Relaxed structures from a DFT study of interstitial B in Si (Fd-3m)

They can include metastable forms, forms that only their symmetry keeps from distorting, and reference structures, such as a clean host or a free molecule. Many lattices were held, and may come from another functional. Learned potentials proposed many of the starting structures, and made any amorphous part.

A supercell with the defect (1 B and 216 Si atoms, charge -1), relaxed in r2SCAN:
217
Lattice="16.3327 0 0 0 0 16.3327 0 -16.3327 0" pbc="T T T"
Si 11.575 -15.65 0.673
Si 0.69 -15.645 0.69
Si 6.146 -15.645 0.697
Si 3.421 -12.917 0.711
Si 8.855 -12.928 0.68
Si 14.297 -12.92 0.691
Si 0.693 -10.152 0.739
Si 6.132 -10.203 0.688
Si 11.574 -10.207 0.679
Si 3.408 -7.472 0.688
Si 8.851 -7.481 0.678
Si 14.293 -7.476 0.668
Si 0.678 -4.761 0.676
Si 6.129 -4.753 0.68
Si 11.575 -4.758 0.662
Si 3.398 -2.037 0.676
Si 8.863 -2.032 0.66
Si 14.293 -2.037 0.67
Si 10.21 -14.295 2.038
Si 15.653 -14.29 2.048
Si 7.49 -11.57 2.046
Si 12.929 -11.569 2.046
Si 4.764 -8.844 2.047
Si 10.208 -8.849 2.038
Si 2.036 -6.119 2.046
Si 7.484 -6.124 2.038
Si 12.926 -6.127 2.026
Si 4.756 -3.399 2.038
Si 10.208 -3.404 2.024
Si 15.65 -3.4 2.035
Si 2.045 -0.679 2.047
Si 7.49 -0.684 2.037
Si 12.93 -0.682 2.034
Si 4.779 -14.288 2.059
Si 2.045 -11.559 2.064
Si 15.647 -8.817 2.072
Si 3.406 -15.653 3.409
Si 8.831 -15.652 3.39
Si 14.288 -15.657 3.402
Si 0.681 -12.933 3.414
Si 6.131 -12.927 3.419
Si 11.568 -12.932 3.404
Si 3.406 -10.203 3.421
Si 8.849 -10.21 3.406
Si 14.292 -10.22 3.415
Si 0.679 -7.475 3.421
Si 6.123 -7.484 3.406
Si 11.57 -7.491 3.397
Si 3.397 -4.757 3.406
Si 8.844 -4.763 3.395
Si 14.286 -4.774 3.387
Si 0.676 -2.042 3.403
Si 6.111 -2.038 3.403
Si 11.561 -2.046 3.389
Si 12.92 -3.42 4.739
Si 10.174 -0.691 4.73
Si 2.04 -14.299 4.769
Si 7.485 -14.295 4.774
Si 12.921 -14.3 4.761
Si 4.763 -11.57 4.779
Si 10.206 -11.576 4.768
Si 15.642 -11.597 4.789
Si 7.482 -8.851 4.765
Si 12.925 -8.859 4.762
Si 2.034 -8.849 4.777
Si 4.753 -6.127 4.764
Si 10.201 -6.133 4.755
Si 15.644 -6.126 4.763
Si 2.033 -3.403 4.769
Si 7.469 -3.408 4.754
Si 4.746 -0.685 4.783
Si 15.643 -0.688 4.766
Si 0.68 -15.663 6.128
Si 6.114 -15.654 6.135
Si 11.51 -15.655 6.074
Si 3.397 -12.938 6.135
Si 8.848 -12.936 6.136
Si 0.674 -10.224 6.136
Si 6.124 -10.209 6.137
Si 11.573 -10.225 6.13
Si 3.394 -7.485 6.135
Si 8.843 -7.493 6.125
Si 14.287 -7.501 6.118
Si 0.667 -4.774 6.115
Si 6.109 -4.765 6.125
Si 11.56 -4.774 6.114
Si 14.275 -2.075 6.1
Si 8.825 -2.048 6.111
Si 14.287 -12.981 6.162
Si 3.364 -2.035 6.156
Si 12.836 -0.726 7.382
Si 15.623 -14.388 7.528
Si 4.75 -14.3 7.503
Si 10.214 -14.293 7.489
Si 2.022 -11.596 7.502
Si 7.484 -11.575 7.493
Si 12.927 -11.593 7.496
Si 4.751 -8.853 7.492
Si 10.205 -8.862 7.483
Si 15.647 -8.856 7.491
Si 2.032 -6.118 7.487
Si 7.467 -6.136 7.48
Si 12.919 -6.145 7.469
Si 4.748 -3.4 7.488
Si 10.173 -3.424 7.463
Si 15.652 -3.417 7.467
Si 1.975 -0.699 7.537
Si 7.481 -0.682 7.487
Si 14.278 -15.916 8.779
Si 8.848 -15.655 8.845
Si 0.675 -7.487 8.847
Si 11.562 -7.499 8.842
Si 8.825 -4.777 8.84
Si 14.281 -4.784 8.812
Si 11.524 -2.061 8.809
Si 6.114 -2.04 8.849
Si 3.376 -15.665 8.86
Si 0.649 -12.969 8.862
Si 11.62 -12.991 8.871
Si 6.12 -12.934 8.857
Si 3.391 -10.22 8.853
Si 8.856 -10.225 8.855
Si 14.289 -10.224 8.852
Si 6.106 -7.485 8.852
Si 3.363 -4.729 8.855
Si 0.506 -1.99 8.899
B 15.301 -1.063 9.778
Si 12.861 -3.466 10.145
Si 13.063 -14.403 10.206
Si 7.491 -14.293 10.21
Si 2.079 -14.247 10.227
Si 10.237 -11.598 10.199
Si 15.656 -11.572 10.223
Si 4.78 -11.55 10.219
Si 12.93 -8.854 10.206
Si 2.042 -8.843 10.21
Si 7.487 -8.848 10.204
Si 4.744 -6.103 10.203
Si 10.187 -6.144 10.195
Si 15.645 -6.121 10.2
Si 7.483 -3.4 10.206
Si 1.977 -3.345 10.193
Si 4.757 -0.676 10.215
Si 10.214 -0.678 10.2
Si 15.187 -16.065 11.181
Si 14.32 -2.099 11.322
Si 11.603 -15.659 11.55
Si 6.125 -15.649 11.573
Si 3.426 -12.895 11.587
Si 8.863 -12.938 11.568
Si 14.327 -12.949 11.593
Si 0.687 -10.203 11.577
Si 6.141 -10.2 11.578
Si 11.574 -10.219 11.568
Si 3.409 -7.484 11.569
Si 8.839 -7.494 11.568
Si 14.29 -7.487 11.563
Si 0.691 -4.767 11.559
Si 6.119 -4.757 11.569
Si 11.537 -4.789 11.558
Si 3.388 -2.037 11.566
Si 8.852 -2.039 11.563
Si 0.934 -15.395 11.902
Si 15.65 -3.363 12.841
Si 13.079 -0.654 12.81
Si 4.772 -14.283 12.94
Si 10.234 -14.304 12.916
Si 7.503 -11.571 12.929
Si 12.948 -11.572 12.927
Si 4.782 -8.83 12.933
Si 10.214 -8.85 12.923
Si 15.654 -8.841 12.931
Si 2.047 -6.123 12.925
Si 7.493 -6.113 12.925
Si 12.929 -6.119 12.916
Si 4.758 -3.392 12.927
Si 10.227 -3.387 12.923
Si 7.493 -0.678 12.927
Si 2.062 -11.532 12.954
Si 2.12 -0.69 13.023
Si 15.731 -14.121 13.103
Si 14.296 -4.726 14.243
Si 11.644 -2.008 14.226
Si 8.864 -15.652 14.283
Si 3.446 -15.634 14.348
Si 14.332 -15.62 14.29
Si 6.137 -12.925 14.297
Si 11.582 -12.933 14.287
Si 3.423 -10.18 14.305
Si 8.856 -10.207 14.293
Si 14.296 -10.2 14.298
Si 0.684 -7.477 14.29
Si 6.136 -7.47 14.295
Si 11.571 -7.481 14.284
Si 3.401 -4.758 14.289
Si 8.857 -4.747 14.282
Si 0.665 -2.04 14.278
Si 6.125 -2.032 14.291
Si 0.727 -12.788 14.433
Si 10.219 -11.571 15.649
Si 12.93 -8.841 15.647
Si 10.209 -6.119 15.642
Si 15.648 -6.101 15.626
Si 2.032 -3.398 15.643
Si 7.491 -3.394 15.645
Si 12.936 -3.391 15.628
Si 10.245 -0.683 15.618
Si 2.063 -14.266 15.689
Si 7.501 -14.292 15.651
Si 12.946 -14.287 15.654
Si 4.773 -11.562 15.66
Si 15.653 -11.482 15.739
Si 2.046 -8.828 15.664
Si 7.492 -8.843 15.652
Si 4.767 -6.112 15.654
Si 4.794 -0.671 15.685
Si 15.661 -0.666 15.655
